Relaxed structures from a DFT study of an α-In2Se3-type monolayer of Ga2S3; at -1% biaxial strain

They can include metastable forms, forms that only their symmetry keeps from distorting, and reference structures, such as a clean host or a free molecule. Many lattices were held, and may come from another functional.

A free-standing sheet (2 Ga and 3 S atoms), relaxed in r2SCAN+rVV10:
5
Lattice="3.0805 -1.7785 0 3.0805 1.7785 0 0 0 20" pbc="T T F"
S 4.929 0 7.182
Ga 0.821 0 8.305
S 2.875 0 10
Ga 4.929 0 11.695
S 0.821 0 12.818

A free-standing sheet (2 Ga and 3 S atoms), relaxed in r2SCAN+rVV10:
5
Lattice="3.0805 -1.7785 0 3.0805 1.7785 0 0 0 20" pbc="T T F"
S 6.16 0 6.99
Ga 2.052 0 8.051
S 2.055 0 10.239
Ga 4.108 0 11.789
S 0 0 12.931

A free-standing sheet (2 Ga and 3 S atoms), relaxed in r2SCAN+rVV10:
5
Lattice="3.0805 -1.7785 0 3.0805 1.7785 0 0 0 20" pbc="T T F"
S 2.464 0 7.03
Ga 4.518 0 8.09
S 4.518 0 10.278
Ga 2.464 0 11.829
S 0.411 0 12.97

A free-standing sheet (2 Ga and 3 S atoms), relaxed in r2SCAN+rVV10:
5
Lattice="3.0805 -1.7785 0 3.0805 1.7785 0 0 0 20" pbc="T T F"
S 2.348 -1.251 6.985
Ga 1.29 0.533 8.066
S 2.342 0.308 10
Ga 4.701 -0.672 11.934
S 3.695 1.082 13.015

A free-standing sheet (2 Ga and 3 S atoms), relaxed in r2SCAN+rVV10 while held at one point of the path of reversal:
5
Lattice="3.0805 -1.7785 0 3.0805 1.7785 0 0 0 20" pbc="T T F"
S 2.367 -1.223 6.983
Ga 1.31 0.562 8.063
S 2.335 0.316 10.005
Ga 4.684 -0.705 11.947
S 3.679 1.05 13.027

A free-standing sheet (2 Ga and 3 S atoms), relaxed in r2SCAN+rVV10:
5
Lattice="3.0805 -1.7785 0 3.0805 1.7785 0 0 0 20" pbc="T T F"
S 4.518 0.711 7.029
Ga 3.491 -1.067 8.172
S 2.464 0.711 9.722
Ga 2.464 0.711 11.91
S 4.518 0.711 12.971

A free-standing sheet (2 Ga and 3 S atoms), relaxed in r2SCAN:
5
Lattice="3.0932 -1.7859 0 3.0932 1.7859 0 0 0 20" pbc="T T F"
S 4.949 0 7.183
Ga 0.825 0 8.3
S 2.887 0 10
Ga 4.949 0 11.7
S 0.825 0 12.817

A free-standing sheet (2 Ga and 3 S atoms), relaxed in r2SCAN:
5
Lattice="3.0932 -1.7859 0 3.0932 1.7859 0 0 0 20" pbc="T T F"
S 0 0 6.994
Ga 2.062 0 8.048
S 2.062 0 10.239
Ga 4.125 0 11.791
S 0 0 12.929

A free-standing sheet (2 Ga and 3 S atoms), relaxed in r2SCAN:
5
Lattice="3.0932 -1.7859 0 3.0932 1.7859 0 0 0 20" pbc="T T F"
S 2.475 0 7.033
Ga 4.537 0 8.087
S 4.537 0 10.278
Ga 2.475 0 11.831
S 0.412 0 12.967

A free-standing sheet (2 Ga and 3 S atoms), relaxed in r2SCAN:
5
Lattice="3.0932 -1.7859 0 3.0932 1.7859 0 0 0 20" pbc="T T F"
S 2.405 -1.192 6.969
Ga 1.343 0.603 8.041
S 2.322 0.326 10
Ga 4.686 -0.75 11.959
S 3.679 1.013 13.031

A free-standing sheet (2 Ga and 3 S atoms), relaxed in r2SCAN while held at one point of the path of reversal:
5
Lattice="3.0932 -1.7859 0 3.0932 1.7859 0 0 0 20" pbc="T T F"
S 2.406 -1.193 6.974
Ga 1.343 0.603 8.045
S 2.322 0.329 10.005
Ga 4.685 -0.751 11.965
S 3.678 1.012 13.037

A free-standing sheet (2 Ga and 3 S atoms), relaxed in PBEsol:
5
Lattice="3.0751 -1.7754 0 3.0751 1.7754 0 0 0 20" pbc="T T F"
S 4.92 0 7.186
Ga 0.82 0 8.317
S 2.87 0 10
Ga 4.92 0 11.683
S 0.82 0 12.814

A free-standing sheet (2 Ga and 3 S atoms), relaxed in PBEsol:
5
Lattice="3.0751 -1.7754 0 3.0751 1.7754 0 0 0 20" pbc="T T F"
S 0 0 6.983
Ga 2.05 0 8.056
S 2.05 0 10.249
Ga 4.1 0 11.78
S 0 0 12.932

A free-standing sheet (2 Ga and 3 S atoms), relaxed in PBEsol:
5
Lattice="3.0751 -1.7754 0 3.0751 1.7754 0 0 0 20" pbc="T T F"
S 2.46 0 7.027
Ga 4.51 0 8.098
S 4.51 0 10.291
Ga 2.46 0 11.824
S 0.41 0 12.973

A free-standing sheet (2 Ga and 3 S atoms), relaxed in PBEsol:
5
Lattice="3.0751 -1.7754 0 3.0751 1.7754 0 0 0 20" pbc="T T F"
S 5.106 0.109 7.119
Ga 0.99 0.063 8.238
S 2.485 0.223 10
Ga 4.951 -0.179 11.762
S 0.818 -0.216 12.881

A free-standing sheet (2 Ga and 3 S atoms), relaxed in PBEsol while held at one point of the path of reversal:
5
Lattice="3.0751 -1.7754 0 3.0751 1.7754 0 0 0 20" pbc="T T F"
S 5.114 0.114 7.12
Ga 0.999 0.063 8.242
S 2.499 0.253 10
Ga 4.932 -0.198 11.774
S 0.807 -0.232 12.889

A free-standing sheet (2 Ga and 3 S atoms), relaxed in LDA:
5
Lattice="3.0476 -1.7596 0 3.0476 1.7596 0 0 0 20" pbc="T T F"
S 4.876 0 7.204
Ga 0.813 0 8.331
S 2.844 0 10
Ga 4.876 0 11.669
S 0.813 0 12.796

A free-standing sheet (2 Ga and 3 S atoms), relaxed in LDA:
5
Lattice="3.0476 -1.7596 0 3.0476 1.7596 0 0 0 20" pbc="T T F"
S 0 0 7.002
Ga 2.032 0 8.068
S 2.032 0 10.248
Ga 4.064 0 11.767
S 0 0 12.915

A free-standing sheet (2 Ga and 3 S atoms), relaxed in LDA:
5
Lattice="3.0476 -1.7596 0 3.0476 1.7596 0 0 0 20" pbc="T T F"
S 2.438 0 7.045
Ga 4.47 0 8.11
S 4.47 0 10.29
Ga 2.438 0 11.809
S 0.406 0 12.955

A free-standing sheet (2 Ga and 3 S atoms), relaxed in LDA:
5
Lattice="3.0476 -1.7596 0 3.0476 1.7596 0 0 0 20" pbc="T T F"
S 5.03 0.069 7.148
Ga 0.955 0.021 8.266
S 2.478 0.211 10
Ga 4.929 -0.133 11.734
S 0.83 -0.168 12.852

A free-standing sheet (2 Ga and 3 S atoms), relaxed in LDA while held at one point of the path of reversal:
5
Lattice="3.0476 -1.7596 0 3.0476 1.7596 0 0 0 20" pbc="T T F"
S 5.03 0.068 7.153
Ga 0.954 0.017 8.271
S 2.48 0.215 10.004
Ga 4.929 -0.133 11.74
S 0.83 -0.167 12.856
